Relaxed point defects in Ca2MgP2O8 (P21/c)

Each is one defect in a periodic cell, named by the atoms that it adds and removes. Nearby atoms may have rearranged, and its site needn't be the most stable one. Unless it was free, the lattice is the bulk crystal's, which may come from another functional.

One interstitial Ag atom (AgCa16Mg8O64P16, net moment 1 μB), relaxed in r2SCAN with the lattice free:
105
Lattice="5.2132 8.2828 0.1569 5.1694 -8.2563 0.1709 15.0705 0.0491 -14.4981" pbc="T T T"
Ca 18.867 -5.544 -14.353
O 20.864 -7.021 -14.275
Ca 18.966 2.703 -14.221
O 17.127 -4.522 -13.26
P 18.803 7.688 -13.271
O 18.223 0.79 -13.195
O 23.344 0.83 -13.214
P 18.789 -0.643 -13.12
O 17.177 3.693 -12.963
O 19.948 -3.894 -12.918
O 17.585 -1.549 -12.756
O 22.766 -1.477 -12.711
O 20.014 4.467 -12.691
Mg 16.332 0.553 -12.572
Mg 21.526 0.478 -12.423
O 14.657 -0.511 -12.319
P 15.993 -4.598 -12.233
P 15.823 3.628 -12.222
O 19.821 -0.681 -11.951
O 15.355 2.204 -11.94
O 20.7 2.256 -11.808
Ca 18.162 5.129 -11.371
Ca 18.662 -2.948 -11.155
O 16.497 -3.94 -10.929
O 15.932 4.419 -10.901
O 11.668 0.322 -10.743
Ag 15.191 -1.923 -10.518
O 16.793 0.347 -10.51
Ca 14.428 1.077 -10.105
Ca 19.741 1.136 -9.994
O 12.025 -1.973 -9.736
O 13.163 -4.77 -9.465
O 17.571 -1.813 -9.392
P 11.763 -0.502 -9.445
O 13.205 3.368 -9.408
P 17.067 -0.357 -9.166
Mg 16.674 -3.753 -8.832
Mg 16.613 4.546 -8.841
O 15.409 -5.633 -8.638
O 10.455 -0.304 -8.648
O 12.895 0.123 -8.586
O 15.47 2.612 -8.578
O 18.187 0.394 -8.422
P 14.164 -4.764 -8.275
O 15.822 -0.261 -8.259
P 14.21 3.455 -8.233
O 14.737 4.9 -8.168
O 14.773 -3.367 -8.096
Ca 8.816 -1.446 -7.375
O 12.071 -2.956 -7.173
Ca 14.064 -1.424 -7.17
O 12.121 5.26 -7.151
O 13.485 -5.295 -7.012
Ca 11.496 1.467 -6.969
O 13.544 2.932 -6.96
Ca 16.715 1.528 -6.737
O 10.797 3.428 -5.954
O 10.767 -4.79 -5.941
P 11.366 -3.37 -5.879
O 7.536 -0.151 -5.876
P 11.401 4.844 -5.866
O 12.732 -0.107 -5.703
O 10.193 -2.411 -5.571
O 10.233 5.809 -5.554
O 9.917 0.553 -5.378
Mg 8.89 3.699 -5.304
Mg 8.875 -4.597 -5.244
O 15.113 0.541 -5.145
P 8.472 0.569 -4.862
O 12.385 -3.346 -4.7
P 13.66 0.571 -4.651
O 7.923 1.997 -4.671
O 12.408 4.867 -4.676
O 13.14 2.002 -4.434
Ca 6.009 -1.026 -4.111
Ca 11.183 -0.994 -3.964
O 8.334 -0.248 -3.574
O 9.573 -4.411 -3.359
O 13.475 -0.269 -3.38
O 9.569 3.886 -3.416
Ca 6.692 -5.159 -2.973
Ca 6.705 3.143 -3.01
O 4.749 -2.145 -2.462
O 9.938 -2.139 -2.339
O 5.471 0.736 -2.287
P 9.404 -3.56 -2.091
O 10.708 0.77 -2.084
P 9.428 4.705 -2.129
Mg 3.798 -0.44 -1.821
Mg 9 -0.432 -1.702
O 7.951 -3.586 -1.595
O 7.987 4.663 -1.601
O 7.703 -6.61 -1.359
O 7.66 1.672 -1.434
O 5.163 -4.283 -1.271
O 5.155 4.02 -1.204
O 1.912 -0.705 -1.107
P 6.485 0.718 -1.107
P 6.499 -7.539 -1.048
O 7.086 -0.7 -1.035
Ca 6.338 -2.635 -0.048
Ca 6.406 5.615 0.037
O 4.379 -1.174 0.084
O 9.559 -1.154 0.129
O 5.774 1.138 0.181
